Relaxed surfaces of KSbAg2S4 (I-42m)

Miller indices refer to the conventional cell with roughly a = 6.8 Å, c = 8.4 Å. A slab's termination, or an adsorbate's site, needn't be the most stable one. Unless it was free, the lattice is the bulk crystal's, which may come from another functional.

A (001) slab (6 Ag, 3 K, 12 S and 3 Sb atoms), relaxed in r2SCAN+rVV10:
24
Lattice="6.866 0 0 0 6.866 0 0 0 28.0791" pbc="T T F"
S 1.977 2.125 8.461
S 4.889 4.741 8.461
Ag 0 3.433 8.701
Sb 3.433 3.433 9.755
K 0 0 9.968
S 4.766 2.059 11.143
S 2.1 4.807 11.143
Ag 0 3.433 11.749
Ag 3.433 0 12.079
S 1.366 1.379 12.713
S 5.5 5.487 12.713
Sb 0 0 14.04
K 3.433 3.433 14.04
S 5.5 1.379 15.366
S 1.366 5.487 15.366
Ag 3.433 0 16
Ag 0 3.433 16.33
S 2.1 2.059 16.936
S 4.766 4.807 16.936
K 0 0 18.111
Sb 3.433 3.433 18.324
Ag 0 3.433 19.378
S 4.889 2.125 19.618
S 1.977 4.741 19.618

A (001) slab (6 Ag, 3 K, 12 S and 3 Sb atoms), relaxed in r2SCAN+rVV10 with the first 8 atoms held:
24
Lattice="6.866 0 0 0 6.866 0 0 0 26.7503" pbc="T T F"
S 4.804 2.062 11.953
S 2.062 4.804 11.953
Ag 3.433 0 12.711
Ag 0 3.433 12.711
S 1.371 1.371 13.469
S 5.495 5.495 13.469
Sb 0 0 14.797
K 3.433 3.433 14.797
S 6.139 0.727 7.921
S 0.727 6.139 7.921
Ag 3.433 0 8.718
Ag 0 3.433 8.718
S 2.077 2.077 9.237
S 4.789 4.789 9.237
Sb 3.433 3.433 10.586
K 0 0 10.821
S 5.49 1.376 16.13
S 1.376 5.49 16.13
Ag 3.433 0 16.859
Ag 0 3.433 16.859
S 2.106 2.106 17.678
S 4.76 4.76 17.678
K 0 0 18.686
Sb 3.433 3.433 19.178

A (100) slab (8 Ag, 4 K, 16 S and 4 Sb atoms), relaxed in r2SCAN+rVV10 with the first 12 atoms held:
32
Lattice="6.866 0 0 0 8.346 0 0 0 28.6001" pbc="T T F"
Sb 3.433 0 12.584
Ag 0 2.087 12.584
K 3.433 4.173 12.584
Ag 0 6.26 12.584
S 2.062 1.329 13.954
S 4.804 7.017 13.954
S 5.495 2.844 14.646
S 1.371 5.502 14.646
K 0 0 16.017
Ag 3.433 2.087 16.017
Sb 0 4.173 16.017
Ag 3.433 6.26 16.017
S 5.444 2.831 7.713
S 1.422 5.515 7.713
K 0 0 9.046
Sb 0 4.173 8.984
Ag 3.597 2.723 9.344
Ag 3.269 5.623 9.344
S 1.362 2.803 10.391
S 5.504 5.543 10.391
S 4.84 1.307 11.224
S 2.026 7.039 11.224
S 1.407 2.866 17.376
S 5.459 5.48 17.376
S 4.795 1.37 18.209
S 2.071 6.976 18.209
Ag 0.164 1.45 19.257
Ag 6.702 6.896 19.257
Sb 3.433 0 19.616
K 3.433 4.173 19.555
S 2.011 1.342 20.887
S 4.855 7.004 20.887

A (101) slab (12 Ag, 6 K, 24 S and 6 Sb atoms), relaxed in r2SCAN+rVV10 with the first 22 atoms held:
48
Lattice="6.402 0 0 0.9617 11.5907 0 0 0 31.467" pbc="T T F"
S 2.816 0.655 12.334
S 6.498 6.45 12.334
K 0.962 3.456 13.082
K 4.644 9.252 13.082
S 4.04 3.944 13.831
S 1.32 9.74 13.831
Ag 4.163 1.423 14.408
Ag 1.443 7.218 14.408
S 6.498 1.563 15.519
S 3.777 7.358 15.519
Sb 4.644 5.184 15.733
Sb 1.923 10.98 15.733
S 0.578 5.324 15.948
S 4.259 11.119 15.948
Ag 1.443 3.151 17.059
Ag 5.124 8.946 17.059
S 3.777 4.111 17.636
S 1.057 9.906 17.636
K 4.644 1.117 18.385
K 1.923 6.912 18.385
S 1.32 1.605 19.133
S 5.002 7.4 19.133
K 6.262 0.118 7.989
S 3.008 0.444 8.515
S 6.469 6.313 8.55
Ag 6.449 4.18 9.722
Ag 3.827 9.897 9.731
S 2.752 3.936 10.157
S 6.481 9.72 10.257
Sb 3.588 1.777 10.395
Sb 0.897 7.493 10.362
S 5.951 1.923 10.528
S 3.241 7.684 10.547
Ag 4.322 5.381 11.523
Ag 1.692 11.079 11.599
Ag 4.96 4.974 19.908
Ag 2.133 10.802 19.886
S 1.111 4.974 20.946
S 4.796 10.795 20.906
Sb 1.965 2.784 21.099
Sb 5.638 8.583 21.07
S 1.578 8.727 21.203
S 4.291 3.004 21.32
Ag 5.579 0.705 21.72
Ag 2.98 6.317 21.766
S 1.116 1.573 22.926
S 4.776 7.498 22.954
K 3.072 10.237 23.474

A (301) slab (12 Ag, 6 K, 24 S and 6 Sb atoms), relaxed in r2SCAN+rVV10 with the first 19 atoms held:
48
Lattice="6.866 0 0 3.433 12.9812 0 0 0 29.9423" pbc="T T F"
S 8.237 8.614 12.631
K 3.433 1.301 12.764
S 4.804 6.969 12.897
Ag 6.866 3.313 13.316
S 5.495 11.177 13.334
Sb 3.433 5.325 13.868
Ag 6.866 7.337 14.419
S 8.928 12.455 14.402
S 4.804 3.681 14.838
K 3.433 9.35 14.971
S 1.371 2.037 15.104
S 2.062 6.244 15.541
Ag 6.866 11.362 15.523
Sb 6.866 0.393 16.075
Ag 3.433 2.405 16.627
S 5.495 7.523 16.609
S 4.804 11.73 17.045
K 6.866 4.417 17.178
S 8.237 10.086 17.312
S 5.555 1.305 7.682
S 1.469 3.967 8.386
K 3.599 11.462 8.455
Ag 3.665 0.893 9.209
Sb 6.94 2.325 9.276
S 5.448 9.313 9.968
Ag 3.284 3.638 10.058
S 1.46 0.655 10.273
K 6.872 6.221 10.6
S 8.261 11.858 10.633
S 5.529 3.212 10.978
Ag 3.583 8.87 11.562
Sb 6.845 10.254 11.634
S 2.035 4.413 12.191
Ag 3.362 11.906 12.228
S 5.451 1.293 17.694
Ag 3.552 6.72 18.064
Sb 6.851 8.433 18.334
Ag 3.529 9.718 18.433
S 2.071 2.468 18.862
S 8.263 6.834 19.282
K 6.852 12.453 19.498
S 4.832 5.026 19.586
Ag 6.732 2.164 19.948
S 5.428 9.369 19.926
Sb 3.421 3.401 20.623
Ag 7.022 4.933 20.699
S 4.838 1.734 21.448
S 1.932 4.196 22.198
